Relaxed structures from a DFT study of Hf on Ir's site at the intrinsic stacking fault on (111) in Ir (Fm-3m)

They can include metastable forms and reference structures, such as a clean host or a free molecule. Learned potentials proposed many of the starting structures, and made any amorphous part.

A guest at one site (HfIr131), relaxed in r2SCAN:
132
Lattice="8.1569 -4.7094 0 0 9.4187 0 0 0 24.4309" pbc="T T T"
Ir 5.437 -3.139 2.21
Ir 1.359 -0.784 2.212
Ir 4.081 -0.786 2.214
Ir 6.796 -0.784 2.21
Ir 0 1.57 2.212
Ir 2.719 1.57 2.212
Ir 5.439 1.571 2.21
Ir 1.359 3.928 2.214
Ir 4.08 3.925 2.21
Ir 6.795 3.923 2.214
Ir 0 6.278 2.21
Ir 2.719 6.278 2.21
Ir 6.799 -3.925 4.427
Ir 2.718 -1.568 4.427
Ir 5.438 -1.57 4.431
Ir 1.359 0.785 4.438
Ir 4.076 0.785 4.427
Ir 6.797 0.785 4.43
Ir 0.001 3.138 4.427
Ir 2.718 3.138 4.427
Ir 5.438 3.14 4.431
Ir 1.359 5.494 4.431
Ir 4.078 5.494 4.43
Ir 0.001 7.851 4.427
Ir 6.778 -2.343 6.624
Ir 4.098 2.366 6.624
Ir 1.359 7.042 6.624
Ir 0.001 0.001 6.659
Ir 2.718 0.001 6.659
Ir 5.434 0.004 6.655
Ir 8.155 -0.005 6.655
Ir 1.359 2.353 6.659
Ir 6.802 2.356 6.655
Ir 2.72 4.704 6.655
Ir 5.442 4.713 6.655
Ir 4.073 7.065 6.655
Ir 5.439 -3.137 8.866
Ir 8.151 -3.136 8.869
Ir 4.07 -0.78 8.876
Ir 6.795 -0.787 8.866
Ir 2.725 1.573 8.869
Ir 5.437 1.573 8.866
Ir 1.359 3.915 8.876
Ir 4.081 3.922 8.866
Ir 6.806 3.929 8.876
Ir 0.003 6.278 8.866
Ir 2.716 6.278 8.866
Ir 1.359 8.627 8.869
Ir 5.439 -1.57 11.086
Ir 8.147 -1.547 11.088
Hf 1.359 0.785 11.138
Ir 4.103 0.782 11.088
Ir 6.797 0.785 11.086
Ir 5.437 3.139 11.086
Ir 8.142 3.12 11.088
Ir 2.729 3.163 11.088
Ir 1.359 5.495 11.086
Ir 4.078 5.494 11.086
Ir 6.773 5.491 11.088
Ir 2.734 7.829 11.088
Ir 8.115 -3.116 13.342
Ir 4.072 -0.781 13.336
Ir 6.8 -0.778 13.338
Ir 2.76 1.594 13.342
Ir 5.443 1.565 13.338
Ir 8.15 1.568 13.338
Ir 1.359 3.916 13.336
Ir 4.076 3.931 13.338
Ir 6.804 3.928 13.336
Ir 2.726 6.278 13.338
Ir 5.433 6.274 13.338
Ir 1.359 8.586 13.342
Ir 1.359 0.785 15.538
Ir 2.726 -1.568 15.559
Ir 5.44 -1.571 15.553
Ir 4.08 0.777 15.559
Ir 6.797 0.785 15.556
Ir 0.006 3.145 15.559
Ir 2.713 3.145 15.559
Ir 5.436 3.138 15.553
Ir 8.15 3.142 15.559
Ir 1.359 5.497 15.553
Ir 4.078 5.494 15.556
Ir 6.796 5.487 15.559
Ir 4.08 -2.355 17.77
Ir 6.797 -2.354 17.768
Ir 0.001 0.001 17.762
Ir 2.718 0.001 17.762
Ir 5.439 -0.001 17.77
Ir 1.359 2.353 17.762
Ir 4.079 2.355 17.768
Ir 6.796 2.354 17.77
Ir 0 4.711 17.77
Ir 2.719 4.711 17.77
Ir 5.436 4.708 17.77
Ir 1.359 7.064 17.768
Ir 5.438 -3.139 19.989
Ir 1.359 -0.784 19.989
Ir 4.078 -0.785 19.989
Ir 6.797 -0.785 19.989
Ir 0.001 1.569 19.989
Ir 2.718 1.569 19.989
Ir 5.438 1.57 19.989
Ir 1.359 3.924 19.989
Ir 4.079 3.924 19.989
Ir 6.798 3.925 19.989
Ir 0 6.279 19.989
Ir 2.719 6.279 19.989
Ir 6.798 -3.925 22.207
Ir 2.719 -1.57 22.207
Ir 5.437 -1.569 22.208
Ir 1.359 0.785 22.205
Ir 4.078 0.785 22.207
Ir 6.797 0.785 22.206
Ir 0 3.14 22.207
Ir 2.719 3.14 22.207
Ir 5.439 3.14 22.208
Ir 1.359 5.493 22.208
Ir 4.078 5.494 22.206
Ir 0 7.849 22.207
Ir 4.078 -2.355 24.425
Ir 6.798 -2.355 24.424
Ir 0.002 0.001 24.424
Ir 2.717 0.001 24.424
Ir 5.438 0 24.425
Ir 1.359 2.353 24.424
Ir 4.078 2.355 24.424
Ir 6.797 2.355 24.425
Ir 0 4.709 24.425
Ir 2.719 4.709 24.425
Ir 5.438 4.709 24.425
Ir 1.359 7.064 24.424

A guest at one site (HfIr131), relaxed in r2SCAN:
132
Lattice="8.1569 -4.7094 0 0 9.4187 0 0 0 24.4309" pbc="T T T"
Ir 5.438 -3.14 2.21
Ir 1.359 -0.784 2.206
Ir 4.079 -0.784 2.206
Ir 6.798 -0.785 2.211
Ir 0 1.569 2.206
Ir 2.719 1.57 2.215
Ir 5.437 1.569 2.206
Ir 1.36 3.924 2.206
Ir 4.078 3.924 2.206
Ir 6.797 3.924 2.211
Ir 0 6.279 2.21
Ir 2.719 6.28 2.211
Ir 6.801 -3.921 4.431
Ir 5.434 -1.568 4.431
Ir 8.142 -1.561 4.403
Ir 1.361 0.786 4.43
Ir 4.077 0.786 4.43
Ir 6.794 0.788 4.431
Ir 2.719 3.138 4.43
Ir 5.453 3.148 4.403
Ir 1.358 5.49 4.431
Ir 4.079 5.49 4.431
Ir 2.719 7.832 4.403
Ir 0.004 7.85 4.431
Ir 2.719 -0.013 6.637
Ir 1.348 2.361 6.637
Ir 4.09 2.361 6.637
Ir 6.795 -2.352 6.654
Ir 0.005 0.003 6.662
Ir 5.433 0.003 6.662
Ir 8.153 0.001 6.654
Ir 6.8 2.357 6.654
Ir 2.719 4.704 6.662
Ir 5.441 4.71 6.654
Ir 1.361 7.061 6.654
Ir 4.077 7.061 6.654
Ir 5.438 -3.14 8.871
Ir 8.146 -3.137 8.875
Ir 4.082 -0.795 8.875
Ir 6.798 -0.785 8.873
Hf 2.719 1.57 8.908
Ir 5.449 1.572 8.875
Ir 1.352 3.933 8.875
Ir 4.086 3.933 8.875
Ir 6.797 3.924 8.873
Ir 0 6.279 8.871
Ir 2.719 6.279 8.873
Ir 1.356 8.623 8.875
Ir 6.793 -3.922 11.089
Ir 2.719 -1.561 11.09
Ir 5.438 -1.575 11.089
Ir 1.325 0.765 11.116
Ir 4.112 0.765 11.116
Ir 6.802 0.787 11.089
Ir 0.008 3.135 11.09
Ir 5.43 3.135 11.09
Ir 2.719 3.179 11.116
Ir 1.355 5.497 11.089
Ir 4.083 5.497 11.089
Ir 0 7.844 11.089
Ir 5.438 -3.14 13.339
Ir 8.149 -3.134 13.348
Ir 4.077 -0.795 13.348
Ir 6.796 -0.784 13.339
Ir 2.719 1.57 13.325
Ir 5.446 1.575 13.348
Ir 1.351 3.929 13.348
Ir 4.087 3.929 13.348
Ir 6.799 3.925 13.339
Ir 0 6.279 13.339
Ir 2.719 6.278 13.339
Ir 1.36 8.624 13.348
Ir 1.362 0.786 15.55
Ir 4.076 0.786 15.55
Ir 2.719 3.137 15.55
Ir 6.799 -3.923 15.551
Ir 5.436 -1.569 15.551
Ir 8.155 -1.569 15.562
Ir 6.796 0.786 15.551
Ir 5.44 3.141 15.562
Ir 1.359 5.493 15.551
Ir 4.079 5.493 15.551
Ir 0.002 7.849 15.551
Ir 2.719 7.847 15.562
Ir 4.079 -2.354 17.766
Ir 6.798 -2.355 17.766
Ir 0 0 17.763
Ir 2.719 0.001 17.766
Ir 5.438 0 17.763
Ir 1.36 2.354 17.766
Ir 4.078 2.354 17.766
Ir 6.797 2.354 17.766
Ir 0.001 4.71 17.766
Ir 2.719 4.71 17.763
Ir 5.437 4.71 17.766
Ir 1.359 7.065 17.766
Ir 5.438 -3.14 19.986
Ir 1.36 -0.785 19.987
Ir 4.078 -0.785 19.987
Ir 6.797 -0.785 19.988
Ir 0 1.57 19.987
Ir 2.719 1.57 19.987
Ir 5.438 1.57 19.987
Ir 1.359 3.924 19.987
Ir 4.079 3.924 19.987
Ir 6.798 3.925 19.988
Ir 0 6.279 19.986
Ir 2.719 6.278 19.988
Ir 6.798 -3.924 22.206
Ir 2.719 -1.57 22.205
Ir 5.438 -1.57 22.206
Ir 1.361 0.785 22.202
Ir 4.077 0.785 22.202
Ir 6.797 0.785 22.206
Ir 0 3.14 22.205
Ir 2.719 3.138 22.202
Ir 5.438 3.14 22.205
Ir 1.359 5.494 22.206
Ir 4.078 5.494 22.206
Ir 0 7.849 22.206
Ir 6.796 -2.354 24.421
Ir 2.719 0.001 24.422
Ir 5.439 -0.001 24.424
Ir 8.156 0 24.421
Ir 1.36 2.354 24.422
Ir 4.078 2.354 24.422
Ir 6.798 2.355 24.421
Ir 2.719 4.71 24.424
Ir 5.439 4.71 24.421
Ir 8.156 4.709 24.424
Ir 1.36 7.063 24.421
Ir 4.078 7.063 24.421

A guest at one site (HfIr131), relaxed in r2SCAN:
132
Lattice="8.1569 -4.7094 0 0 9.4187 0 0 0 24.4309" pbc="T T T"
Ir 5.421 -3.13 2.18
Ir 1.359 -0.784 2.209
Ir 4.075 -0.781 2.212
Ir 6.796 -0.79 2.212
Ir 0 1.569 2.209
Ir 2.736 1.58 2.18
Ir 5.443 1.571 2.212
Ir 1.361 3.92 2.212
Ir 4.082 3.928 2.212
Ir 6.798 3.925 2.209
Ir 0 6.26 2.18
Ir 2.714 6.28 2.212
Ir 6.785 -3.917 4.409
Ir 2.716 -1.568 4.437
Ir 5.435 -1.57 4.43
Ir 1.372 0.792 4.409
Ir 4.08 0.788 4.43
Ir 6.799 0.782 4.43
Ir 0 3.136 4.437
Ir 2.722 3.139 4.43
Ir 5.441 3.141 4.437
Ir 1.358 5.492 4.43
Ir 4.077 5.497 4.43
Ir 0 7.835 4.409
Hf 0 0 6.65
Ir 4.077 -2.354 6.659
Ir 6.79 -2.343 6.66
Ir 2.733 0.001 6.66
Ir 5.438 0 6.659
Ir 6.791 2.342 6.66
Ir 1.367 2.366 6.66
Ir 4.079 2.355 6.659
Ir 0 4.708 6.659
Ir 2.719 4.709 6.659
Ir 5.424 4.71 6.66
Ir 1.366 7.052 6.66
Ir 5.441 -3.141 8.871
Ir 1.365 -0.788 8.899
Ir 4.079 -0.787 8.878
Ir 6.799 -0.783 8.878
Ir 0 1.576 8.899
Ir 2.716 1.568 8.871
Ir 5.435 1.57 8.878
Ir 1.358 3.926 8.878
Ir 4.078 3.922 8.878
Ir 6.792 3.921 8.899
Ir 0 6.283 8.871
Ir 2.722 6.28 8.878
Ir 6.795 -3.923 11.097
Ir 2.736 -1.579 11.126
Ir 5.443 -1.57 11.09
Ir 1.362 0.787 11.097
Ir 4.076 0.78 11.09
Ir 6.795 0.79 11.09
Ir 2.714 3.14 11.09
Ir 5.421 3.13 11.126
Ir 0 3.159 11.126
Ir 1.362 5.499 11.09
Ir 4.081 5.49 11.09
Ir 0 7.846 11.097
Ir 5.436 -3.138 13.342
Ir 1.361 -0.786 13.338
Ir 4.079 -0.784 13.342
Ir 6.797 -0.785 13.342
Ir 0 1.572 13.338
Ir 2.721 1.571 13.342
Ir 5.438 1.569 13.342
Ir 1.36 3.924 13.342
Ir 4.078 3.925 13.342
Ir 6.795 3.923 13.338
Ir 0 6.277 13.342
Ir 2.719 6.279 13.342
Ir 6.799 -3.925 15.549
Ir 1.358 0.784 15.549
Ir 0 7.851 15.549
Ir 2.72 -1.57 15.554
Ir 5.439 -1.57 15.551
Ir 4.078 0.784 15.551
Ir 6.797 0.786 15.551
Ir 0 3.14 15.554
Ir 2.718 3.139 15.551
Ir 5.437 3.139 15.554
Ir 1.36 5.495 15.551
Ir 4.079 5.493 15.551
Ir 4.078 -2.354 17.765
Ir 6.797 -2.355 17.764
Ir 0 0 17.761
Ir 2.719 0 17.764
Ir 5.438 0 17.762
Ir 1.36 2.354 17.764
Ir 4.079 2.355 17.765
Ir 6.798 2.355 17.764
Ir 0 4.709 17.765
Ir 2.719 4.709 17.762
Ir 5.438 4.71 17.764
Ir 1.359 7.064 17.764
Ir 5.438 -3.139 19.985
Ir 1.358 -0.784 19.983
Ir 4.079 -0.785 19.986
Ir 6.797 -0.785 19.986
Ir 0 1.569 19.983
Ir 2.719 1.57 19.985
Ir 5.438 1.57 19.986
Ir 1.36 3.925 19.986
Ir 4.078 3.925 19.986
Ir 6.798 3.925 19.983
Ir 0 6.279 19.985
Ir 2.719 6.279 19.986
Ir 6.798 -3.925 22.202
Ir 2.72 -1.57 22.204
Ir 5.436 -1.569 22.201
Ir 1.358 0.784 22.202
Ir 4.08 0.786 22.201
Ir 6.798 0.783 22.201
Ir 0 3.141 22.204
Ir 2.721 3.14 22.201
Ir 5.437 3.139 22.204
Ir 1.359 5.492 22.201
Ir 4.077 5.495 22.201
Ir 0 7.85 22.202
Ir 4.078 -2.354 24.422
Ir 6.798 -2.355 24.416
Ir 0 0 24.426
Ir 2.718 -0.001 24.416
Ir 5.438 0 24.421
Ir 1.359 2.354 24.416
Ir 4.079 2.355 24.422
Ir 6.797 2.356 24.416
Ir 0 4.708 24.422
Ir 2.719 4.709 24.421
Ir 5.439 4.709 24.416
Ir 1.36 7.065 24.416

A guest at one site (HfIr131), relaxed in r2SCAN:
132
Lattice="8.1569 -4.7094 0 0 9.4187 0 0 0 24.4309" pbc="T T T"
Ir 5.438 -3.14 2.215
Ir 8.143 -3.139 2.215
Ir 4.085 -0.797 2.215
Ir 6.798 -0.785 2.216
Hf 2.719 1.57 2.216
Ir 5.452 1.57 2.215
Ir 1.352 3.936 2.215
Ir 4.086 3.936 2.215
Ir 6.797 3.924 2.216
Ir 0 6.279 2.215
Ir 2.719 6.279 2.216
Ir 1.353 8.622 2.215
Ir 2.719 -1.565 4.432
Ir 5.441 -1.57 4.44
Ir 6.799 0.782 4.44
Ir 0.004 3.137 4.432
Ir 5.434 3.137 4.432
Ir 8.154 3.139 4.44
Ir 1.361 5.497 4.44
Ir 4.077 5.497 4.44
Ir 6.795 5.492 4.44
Ir 1.347 0.778 4.459
Ir 4.091 0.778 4.459
Ir 2.719 3.154 4.459
Ir 6.801 -2.359 6.663
Ir 4.08 -2.349 6.663
Ir 2.719 0 6.665
Ir 5.455 -0.01 6.694
Ir 1.36 2.354 6.665
Ir 4.078 2.354 6.665
Ir 6.794 2.351 6.663
Ir 0.005 4.708 6.663
Ir 2.719 4.729 6.694
Ir 5.433 4.708 6.663
Ir 8.14 4.7 6.694
Ir 1.358 7.069 6.663
Ir 5.438 -3.14 8.879
Ir 1.36 -0.785 8.885
Ir 4.077 -0.785 8.885
Ir 6.799 -0.786 8.879
Ir 0.001 1.57 8.885
Ir 2.719 1.57 8.873
Ir 5.437 1.57 8.885
Ir 1.359 3.924 8.885
Ir 4.079 3.924 8.885
Ir 6.796 3.924 8.879
Ir 0 6.279 8.879
Ir 2.719 6.281 8.879
Ir 2.719 -1.571 11.089
Ir 5.439 -1.57 11.093
Ir 1.361 0.786 11.091
Ir 4.077 0.786 11.091
Ir 6.798 0.784 11.093
Ir -0.001 3.14 11.089
Ir 2.719 3.138 11.091
Ir 5.439 3.14 11.089
Ir 8.155 3.139 11.093
Ir 1.36 5.496 11.093
Ir 4.078 5.496 11.093
Ir 6.796 5.493 11.093
Ir 5.438 -3.14 13.333
Ir 1.359 -0.785 13.334
Ir 4.079 -0.785 13.334
Ir 6.797 -0.784 13.337
Ir 0 1.569 13.334
Ir 2.719 1.57 13.332
Ir 5.438 1.569 13.334
Ir 1.36 3.925 13.334
Ir 4.078 3.925 13.334
Ir 6.798 3.925 13.337
Ir 0 6.279 13.333
Ir 2.719 6.278 13.337
Ir 6.797 -3.925 15.547
Ir 2.719 -1.57 15.546
Ir 5.438 -1.57 15.547
Ir 1.361 0.786 15.543
Ir 4.077 0.786 15.543
Ir 6.798 0.785 15.547
Ir -0.001 3.14 15.546
Ir 2.719 3.138 15.543
Ir 5.439 3.14 15.546
Ir 1.36 5.495 15.547
Ir 4.078 5.495 15.547
Ir 0 7.849 15.547
Ir 6.797 -2.353 17.757
Ir 2.719 0.001 17.758
Ir 5.439 -0.001 17.761
Ir 8.155 0 17.757
Ir 1.36 2.354 17.758
Ir 4.078 2.354 17.758
Ir 6.798 2.356 17.757
Ir 2.719 4.71 17.761
Ir 5.44 4.709 17.757
Ir 8.156 4.709 17.761
Ir 1.36 7.063 17.757
Ir 4.078 7.063 17.757
Ir 5.438 -3.14 19.98
Ir 1.359 -0.784 19.976
Ir 4.079 -0.784 19.976
Ir 6.797 -0.784 19.982
Ir 0 1.569 19.976
Ir 2.719 1.57 19.987
Ir 5.438 1.569 19.976
Ir 1.36 3.924 19.976
Ir 4.078 3.924 19.976
Ir 6.798 3.925 19.982
Ir 0 6.279 19.98
Ir 2.719 6.278 19.982
Ir 6.801 -3.921 22.202
Ir 5.433 -1.568 22.202
Ir 8.14 -1.56 22.171
Ir 1.361 0.786 22.201
Ir 4.077 0.786 22.201
Ir 6.794 0.789 22.202
Ir 2.719 3.138 22.201
Ir 5.455 3.149 22.171
Ir 1.358 5.489 22.202
Ir 4.08 5.489 22.202
Ir 2.719 7.829 22.171
Ir 0.005 7.85 22.202
Ir 6.796 -2.352 24.421
Ir 0.004 0.002 24.428
Ir 2.719 -0.014 24.403
Ir 5.434 0.002 24.428
Ir 8.154 0 24.421
Ir 1.348 2.361 24.403
Ir 4.09 2.361 24.403
Ir 6.799 2.357 24.421
Ir 2.719 4.705 24.428
Ir 5.441 4.709 24.421
Ir 1.361 7.062 24.421
Ir 4.077 7.062 24.421

A guest at one site (HfIr131), relaxed in r2SCAN:
132
Lattice="8.1569 -4.7094 0 0 9.4187 0 0 0 24.4309" pbc="T T T"
Ir 5.442 -3.142 2.213
Ir 1.37 -0.791 2.239
Ir 4.08 -0.788 2.22
Ir 6.799 -0.782 2.22
Ir 0 1.582 2.239
Ir 2.715 1.568 2.213
Ir 5.435 1.57 2.22
Ir 1.358 3.927 2.22
Ir 4.077 3.922 2.22
Ir 6.786 3.918 2.239
Ir 0 6.284 2.213
Ir 2.722 6.28 2.22
Ir 6.798 -3.925 4.441
Ir 5.443 -1.571 4.438
Ir 1.359 0.785 4.441
Ir 4.075 0.781 4.438
Ir 6.796 0.79 4.438
Ir 2.714 3.138 4.438
Ir 1.361 5.499 4.438
Ir 4.082 5.49 4.438
Ir 0 7.85 4.441
Ir 2.737 -1.58 4.47
Ir 5.42 3.129 4.47
Ir 0 3.16 4.47
Ir 4.078 -2.354 6.663
Ir 6.797 -2.355 6.669
Ir 0 0 6.659
Ir 2.719 0 6.669
Ir 5.438 0 6.665
Ir 1.359 2.354 6.669
Ir 4.079 2.355 6.663
Ir 6.798 2.355 6.669
Ir 0 4.709 6.663
Ir 2.719 4.709 6.665
Ir 5.438 4.709 6.669
Ir 1.359 7.064 6.669
Ir 5.436 -3.139 8.875
Ir 1.359 -0.784 8.878
Ir 4.08 -0.786 8.88
Ir 6.798 -0.783 8.88
Ir 0 1.569 8.878
Ir 2.72 1.571 8.875
Ir 5.436 1.569 8.88
Ir 1.359 3.926 8.88
Ir 4.077 3.923 8.88
Ir 6.798 3.925 8.878
Ir 0 6.277 8.875
Ir 2.721 6.278 8.88
Ir 6.798 -3.925 11.09
Ir 2.718 -1.569 11.09
Ir 5.438 -1.57 11.088
Ir 1.359 0.784 11.09
Ir 4.078 0.785 11.088
Ir 6.797 0.785 11.088
Ir 0 3.139 11.09
Ir 2.719 3.139 11.088
Ir 5.439 3.14 11.09
Ir 1.36 5.495 11.088
Ir 4.079 5.494 11.088
Ir 0 7.85 11.09
Ir 5.439 -3.14 13.331
Ir 1.359 -0.784 13.331
Ir 4.078 -0.785 13.333
Ir 6.797 -0.785 13.333
Ir 0 1.569 13.331
Ir 2.718 1.569 13.331
Ir 5.438 1.57 13.333
Ir 1.36 3.924 13.333
Ir 4.079 3.925 13.333
Ir 6.798 3.925 13.331
Ir 0 6.28 13.331
Ir 2.719 6.279 13.333
Ir 6.798 -3.925 15.543
Ir 2.72 -1.571 15.546
Ir 5.436 -1.569 15.541
Ir 1.359 0.784 15.543
Ir 4.08 0.786 15.541
Ir 6.798 0.783 15.541
Ir 0 3.141 15.546
Ir 2.721 3.14 15.541
Ir 5.436 3.139 15.546
Ir 1.359 5.493 15.541
Ir 4.077 5.495 15.541
Ir 0 7.85 15.543
Ir 4.079 -2.355 17.758
Ir 6.798 -2.355 17.752
Ir 0 0 17.762
Ir 2.719 0 17.752
Ir 5.438 0 17.756
Ir 1.359 2.355 17.752
Ir 4.078 2.354 17.758
Ir 6.797 2.355 17.752
Ir 0 4.71 17.758
Ir 2.719 4.709 17.756
Ir 5.438 4.709 17.752
Ir 1.359 7.064 17.752
Ir 5.42 -3.129 19.951
Ir 1.359 -0.785 19.98
Ir 4.075 -0.781 19.983
Ir 6.796 -0.79 19.983
Ir 0 1.569 19.98
Ir 2.737 1.58 19.951
Ir 5.443 1.571 19.983
Ir 1.361 3.919 19.983
Ir 4.082 3.928 19.983
Ir 6.798 3.925 19.98
Ir 0 6.259 19.951
Ir 2.714 6.28 19.983
Ir 6.786 -3.918 22.182
Ir 2.715 -1.568 22.209
Ir 5.435 -1.57 22.201
Ir 1.37 0.791 22.182
Ir 4.08 0.788 22.201
Ir 6.799 0.782 22.201
Ir 0 3.135 22.209
Ir 2.722 3.139 22.201
Ir 5.442 3.142 22.209
Ir 1.358 5.492 22.201
Ir 4.077 5.497 22.201
Ir 0 7.836 22.182
Ir 4.078 -2.355 24.426
Ir 6.79 -2.343 24.426
Hf 0 0 24.426
Ir 2.733 0 24.426
Ir 5.438 0 24.426
Ir 6.79 2.343 24.426
Ir 1.366 2.367 24.426
Ir 4.078 2.355 24.426
Ir 0 4.709 24.426
Ir 2.719 4.709 24.426
Ir 5.424 4.709 24.426
Ir 1.366 7.052 24.426
